Relaxed structures from a DFT study of the reaction N-GaMe2* + NH3 → N-GaMe(NH2)* + CH4 (co-reactant's ligand exchange; following N-H* + GaMe3 → N-GaMe2* + CH4; the grafted Ga is bonded to one N and one NH2 of the surface) on GaN(10-10), with one NH2 on each top Ga and one H on each top N

They can include metastable forms and reference structures, such as a clean host or a free molecule. Learned potentials proposed many of the starting structures, and made any amorphous part.

A slab (CGa49H40N61), relaxed in r2SCAN+rVV10 with the first 72 atoms held:
151
Lattice="10.8451 0 0 -4.9375 9.0948 0 0 0 30" pbc="T T F"
H 2.153 0.94 6
H 4.947 2.454 6.001
H 7.739 3.969 6
H -0.313 5.485 6.001
H 2.476 7.003 6
H 5.271 8.517 6.001
H 4.32 0.944 6.148
H 7.113 2.458 6.148
H -0.94 3.975 6.149
H 1.854 5.49 6.149
H 4.644 7.007 6.148
H -3.407 8.523 6.148
N 1.445 0.383 6.471
N 4.237 1.899 6.471
N 7.03 3.414 6.471
N -1.023 4.93 6.472
N 1.769 6.446 6.472
N 4.561 7.962 6.471
H 8.385 1.216 7.479
H 0.332 2.733 7.479
H 3.125 4.248 7.479
H 5.918 5.764 7.479
H -2.135 7.279 7.479
H 0.656 8.796 7.479
Ga 1.394 0.711 8.309
Ga 4.186 2.227 8.309
Ga 6.979 3.743 8.309
Ga -1.074 5.258 8.309
Ga 1.718 6.775 8.31
Ga 4.51 8.29 8.309
N 8.537 0.934 8.448
N 0.484 2.45 8.448
N 3.276 3.966 8.448
N 6.068 5.481 8.448
N -1.985 6.997 8.448
N 0.807 8.513 8.448
Ga 6.809 0.778 9.312
N 3.084 0.95 9.274
Ga -1.244 2.294 9.312
N 5.876 2.466 9.274
Ga 1.548 3.81 9.312
N 8.668 3.982 9.274
Ga 4.341 5.326 9.312
N 0.615 5.498 9.275
Ga -3.712 6.841 9.312
N 3.407 7.013 9.274
Ga -0.92 8.357 9.312
N 6.199 8.529 9.274
N 7.122 0.198 11.127
Ga 2.79 1.514 11.105
N -0.93 1.714 11.127
Ga 5.582 3.03 11.106
N 1.862 3.23 11.127
Ga 8.374 4.546 11.106
N 4.654 4.745 11.127
Ga 0.321 6.062 11.106
N -3.399 6.261 11.127
Ga 3.113 7.577 11.106
N -0.607 7.777 11.128
Ga 5.905 9.093 11.105
Ga 5.421 0.001 12.048
N 1.697 0.198 12.031
Ga 8.213 1.517 12.047
N 4.489 1.714 12.031
Ga 0.16 3.033 12.048
N 7.282 3.229 12.032
Ga 2.952 4.549 12.048
N -0.771 4.745 12.031
Ga 5.745 6.064 12.048
N 2.021 6.261 12.031
Ga -2.309 7.58 12.048
N 4.813 7.777 12.031
Ga 1.4 0.761 13.868
N 8.518 0.957 13.877
Ga 4.185 2.272 13.869
N 0.466 2.47 13.874
Ga 6.973 3.787 13.865
N 3.258 3.986 13.879
Ga -1.076 5.306 13.861
N 6.05 5.503 13.875
Ga 1.717 6.82 13.859
N -2.005 7.019 13.878
Ga 4.51 8.34 13.863
N 0.788 8.534 13.875
Ga 6.815 0.762 14.795
N 3.096 0.96 14.802
Ga -1.234 2.275 14.798
N 5.882 2.473 14.797
Ga 1.557 3.78 14.797
N 8.675 3.985 14.776
Ga 4.356 5.302 14.796
N 0.628 5.497 14.777
Ga 7.138 6.824 14.796
N 3.419 7.013 14.777
Ga -0.914 8.343 14.796
N -4.633 8.537 14.783
Ga -0.005 0.03 16.602
N 7.12 0.207 16.619
Ga 2.822 1.52 16.648
N -0.918 1.728 16.625
Ga 5.554 3.012 16.634
N 1.867 3.215 16.631
Ga 8.36 4.565 16.589
N 4.665 4.743 16.633
Ga 0.306 6.089 16.587
N 7.43 6.258 16.627
Ga 3.097 7.606 16.586
N -0.609 7.786 16.621
N -0.765 4.731 17.45
N 1.711 0.158 17.489
N 7.301 3.201 17.473
Ga 2.96 4.53 17.519
N 2.034 6.233 17.463
N 4.812 7.774 17.454
Ga 8.249 1.473 17.585
N 4.502 1.704 17.598
Ga 0.172 3.031 17.596
Ga 5.744 6.071 17.58
Ga -2.285 7.531 17.576
Ga 0.501 9.082 17.583
H 7.148 3.493 18.437
H -0.993 5.109 18.379
H 1.806 6.581 18.401
H 4.588 8.147 18.387
H 1.59 0.467 18.459
N 8.653 0.831 19.308
N 3.34 3.995 19.337
N -1.88 6.831 19.278
N 0.915 8.348 19.288
N 0.312 2.623 19.411
N 5.765 5.732 19.442
Ga 4.253 2.212 19.483
H 1.882 8.556 19.528
H 9.515 1.303 19.602
H -0.98 7.127 19.643
H 4.007 4.687 19.71
H 1.129 2.118 19.754
H 6.561 5.223 19.808
H 2.488 3.989 19.891
H 3.036 0.093 20.02
H 7.957 1.069 20.007
H 5.728 6.603 19.962
H -2.581 6.919 20.002
H 0.061 3.36 20.057
H 0.362 8.721 20.052
N 2.883 1.084 20.186
H 6.698 2.904 20.271
C 5.782 2.505 20.709
H 2.805 1.176 21.195
H 6.045 1.577 21.221
H 5.457 3.22 21.47

A slab (CGa49H40N61), relaxed in r2SCAN+rVV10 with the first 72 atoms held:
151
Lattice="10.8451 0 0 -4.9375 9.0948 0 0 0 30" pbc="T T F"
H 2.153 0.94 6
H 4.947 2.454 6.001
H 7.739 3.969 6
H -0.313 5.485 6.001
H 2.476 7.002 6
H 5.27 8.517 6.001
H 4.32 0.944 6.148
H 7.113 2.458 6.148
H -0.94 3.975 6.149
H 1.854 5.49 6.149
H 4.644 7.007 6.148
H -3.407 8.523 6.148
N 1.445 0.383 6.471
N 4.237 1.899 6.471
N 7.03 3.414 6.471
N -1.023 4.93 6.472
N 1.769 6.446 6.472
N 4.561 7.962 6.471
H 8.385 1.216 7.479
H 0.332 2.733 7.479
H 3.125 4.248 7.479
H 5.918 5.764 7.479
H -2.136 7.279 7.479
H 0.656 8.796 7.479
Ga 1.394 0.711 8.309
Ga 4.186 2.227 8.309
Ga 6.978 3.742 8.309
Ga -1.074 5.258 8.31
Ga 1.718 6.775 8.31
Ga 4.51 8.29 8.309
N 8.537 0.934 8.448
N 0.484 2.45 8.448
N 3.276 3.966 8.448
N 6.068 5.481 8.448
N -1.985 6.997 8.448
N 0.807 8.513 8.448
Ga 6.809 0.778 9.312
N 3.084 0.95 9.274
Ga -1.244 2.294 9.312
N 5.876 2.466 9.274
Ga 1.548 3.81 9.312
N 8.668 3.982 9.274
Ga 4.341 5.326 9.312
N 0.615 5.498 9.275
Ga -3.712 6.842 9.312
N 3.407 7.013 9.274
Ga -0.92 8.357 9.312
N 6.199 8.529 9.274
N 7.122 0.198 11.128
Ga 2.79 1.514 11.105
N -0.93 1.714 11.127
Ga 5.582 3.03 11.106
N 1.862 3.23 11.127
Ga 8.374 4.546 11.106
N 4.654 4.746 11.127
Ga 0.321 6.062 11.106
N -3.399 6.261 11.127
Ga 3.113 7.577 11.106
N -0.607 7.777 11.128
Ga 5.905 9.093 11.105
Ga 5.421 0.001 12.048
N 1.697 0.198 12.031
Ga 8.213 1.517 12.047
N 4.49 1.714 12.031
Ga 0.16 3.033 12.048
N 7.282 3.229 12.032
Ga 2.952 4.549 12.048
N -0.771 4.745 12.031
Ga 5.744 6.064 12.048
N 2.021 6.261 12.031
Ga -2.309 7.58 12.048
N 4.813 7.777 12.031
Ga 1.399 0.761 13.867
N 8.519 0.958 13.879
Ga 4.186 2.273 13.868
N 0.465 2.47 13.875
Ga 6.972 3.787 13.865
N 3.259 3.986 13.879
Ga -1.076 5.305 13.861
N 6.05 5.503 13.875
Ga 1.717 6.82 13.859
N -2.005 7.019 13.878
Ga 4.51 8.34 13.863
N 0.789 8.534 13.876
Ga 6.815 0.763 14.796
N 3.096 0.959 14.797
Ga -1.232 2.276 14.8
N 5.881 2.473 14.799
Ga 1.558 3.78 14.798
N 8.674 3.983 14.776
Ga 4.355 5.302 14.797
N 0.629 5.497 14.774
Ga 7.136 6.825 14.795
N 3.419 7.014 14.777
Ga -0.913 8.343 14.796
N -4.634 8.539 14.784
Ga 0 0.027 16.604
N 7.122 0.209 16.623
Ga 2.821 1.518 16.642
N -0.913 1.728 16.634
Ga 5.549 3.011 16.638
N 1.867 3.214 16.63
Ga 8.356 4.569 16.586
N 4.664 4.742 16.633
Ga 0.308 6.089 16.584
N 7.426 6.26 16.626
Ga 3.095 7.604 16.587
N -0.606 7.787 16.62
N -0.771 4.734 17.435
N 1.715 0.154 17.485
N 7.299 3.202 17.475
Ga 2.962 4.529 17.524
N 2.034 6.232 17.461
N 4.811 7.772 17.455
Ga 8.249 1.48 17.574
N 4.496 1.702 17.597
Ga 0.178 3.045 17.593
Ga 5.742 6.066 17.582
Ga -2.282 7.528 17.575
Ga 0.498 9.084 17.585
H 7.145 3.498 18.438
H -0.981 5.103 18.371
H 1.804 6.576 18.401
H 4.588 8.129 18.391
H 1.621 0.469 18.458
N 8.65 0.85 19.311
N 3.288 3.972 19.34
N -1.885 6.82 19.274
N 0.923 8.352 19.286
N 0.496 2.908 19.434
N 5.759 5.728 19.442
Ga 4.208 2.207 19.484
H 1.886 8.571 19.53
H 9.553 1.218 19.604
H -0.983 7.099 19.647
H 1.026 2.11 19.782
H 2.375 3.917 19.8
H 3.903 4.669 19.771
H 6.542 5.2 19.81
H 7.99 1.135 20.026
H -0.304 3.077 20.03
H 5.742 6.598 19.966
H -2.588 6.901 19.996
H 3.053 0.06 20.054
H 0.362 8.708 20.054
N 2.838 1.049 20.156
H 6.648 2.891 20.268
C 5.74 2.481 20.712
H 2.712 1.191 21.155
H 6.011 1.547 21.209
H 5.421 3.186 21.485

A slab (CGa49H40N61), relaxed in r2SCAN+rVV10 with the first 72 atoms held:
151
Lattice="10.8451 0 0 -4.9375 9.0948 0 0 0 30" pbc="T T F"
H 2.153 0.94 6
H 4.947 2.454 6.001
H 7.739 3.969 6
H -0.313 5.485 6.001
H 2.476 7.003 6
H 5.271 8.517 6.001
H 4.32 0.944 6.148
H 7.113 2.458 6.148
H -0.94 3.975 6.149
H 1.854 5.49 6.149
H 4.644 7.007 6.148
H -3.407 8.523 6.148
N 1.445 0.383 6.471
N 4.237 1.899 6.471
N 7.03 3.414 6.471
N -1.023 4.93 6.472
N 1.769 6.446 6.472
N 4.561 7.962 6.471
H 8.385 1.216 7.479
H 0.332 2.733 7.479
H 3.125 4.248 7.479
H 5.918 5.764 7.479
H -2.135 7.279 7.479
H 0.656 8.796 7.479
Ga 1.394 0.711 8.309
Ga 4.186 2.227 8.309
Ga 6.979 3.743 8.309
Ga -1.074 5.258 8.309
Ga 1.718 6.775 8.31
Ga 4.51 8.29 8.309
N 8.537 0.934 8.448
N 0.484 2.45 8.448
N 3.276 3.966 8.448
N 6.068 5.481 8.448
N -1.985 6.997 8.448
N 0.807 8.513 8.448
Ga 6.809 0.778 9.312
N 3.084 0.95 9.274
Ga -1.244 2.294 9.312
N 5.876 2.466 9.274
Ga 1.548 3.81 9.312
N 8.668 3.982 9.274
Ga 4.341 5.326 9.312
N 0.615 5.498 9.275
Ga -3.712 6.841 9.312
N 3.407 7.013 9.274
Ga -0.92 8.357 9.312
N 6.199 8.529 9.274
N 7.122 0.198 11.127
Ga 2.79 1.514 11.105
N -0.93 1.714 11.127
Ga 5.582 3.03 11.106
N 1.862 3.23 11.127
Ga 8.374 4.546 11.106
N 4.654 4.745 11.127
Ga 0.321 6.062 11.106
N -3.399 6.261 11.127
Ga 3.113 7.577 11.106
N -0.607 7.777 11.128
Ga 5.905 9.093 11.105
Ga 5.421 0.001 12.048
N 1.697 0.198 12.031
Ga 8.213 1.517 12.047
N 4.489 1.714 12.031
Ga 0.16 3.033 12.048
N 7.282 3.229 12.032
Ga 2.952 4.549 12.048
N -0.771 4.745 12.031
Ga 5.745 6.064 12.048
N 2.021 6.261 12.031
Ga -2.309 7.58 12.048
N 4.813 7.777 12.031
Ga 1.398 0.761 13.862
N 8.516 0.956 13.878
Ga 4.19 2.266 13.873
N 0.464 2.473 13.877
Ga 6.975 3.787 13.867
N 3.259 3.983 13.879
Ga -1.072 5.307 13.865
N 6.054 5.505 13.874
Ga 1.712 6.821 13.862
N -1.997 7.019 13.875
Ga 4.503 8.338 13.861
N 0.788 8.535 13.878
Ga 6.809 0.767 14.804
N 3.083 0.953 14.784
Ga 9.607 2.277 14.792
N 5.891 2.481 14.789
Ga 1.56 3.782 14.799
N 8.678 3.989 14.788
Ga 4.356 5.299 14.784
N 0.628 5.498 14.793
Ga -3.696 6.825 14.782
N 3.415 7.01 14.781
Ga -0.912 8.346 14.806
N 6.209 8.532 14.774
Ga -0.007 0.035 16.578
N 7.116 0.205 16.628
Ga 2.855 1.528 16.643
N -0.922 1.73 16.622
N 1.875 3.229 16.636
Ga 8.361 4.554 16.604
N 4.675 4.745 16.624
Ga 0.312 6.09 16.608
N -3.394 6.263 16.621
Ga 3.079 7.61 16.587
N -0.605 7.776 16.631
Ga 5.535 2.975 16.653
N 4.811 7.772 17.445
N 1.7 0.165 17.476
N 7.297 3.2 17.495
Ga 2.985 4.538 17.524
N -0.76 4.718 17.49
Ga 5.747 6.08 17.49
N 2.043 6.228 17.495
Ga 5.4 0.047 17.611
Ga 8.242 1.469 17.581
N 4.483 1.705 17.552
Ga 0.192 3.01 17.575
Ga -2.278 7.558 17.575
H 1.496 0.481 18.425
H -0.967 5.05 18.435
H 1.804 6.601 18.422
H 4.588 8.142 18.378
H 7.141 3.468 18.467
H 3.721 2.934 19.065
N 8.659 0.819 19.307
N 3.477 3.911 19.311
N -2.005 6.93 19.35
N 0.898 8.353 19.295
N 0.462 2.425 19.361
N 6.006 5.807 19.415
H 1.86 8.579 19.543
H 9.581 1.166 19.578
H 1.432 2.346 19.636
H 7.016 5.712 19.576
H -1.018 7.041 19.585
H 5.783 6.705 19.843
H 2.663 3.899 19.923
H 8.016 1.118 20.033
H -2.498 7.485 20.044
H 0.013 2.996 20.069
H 0.333 8.731 20.05
H 5.982 2.191 20.21
Ga 4.95 4.502 20.52
C 6.087 2.969 20.972
H 7.142 3.25 21.04
H 3.585 6.32 21.544
N 3.997 5.436 21.817
H 5.796 2.537 21.932
H 4.449 5.576 22.711
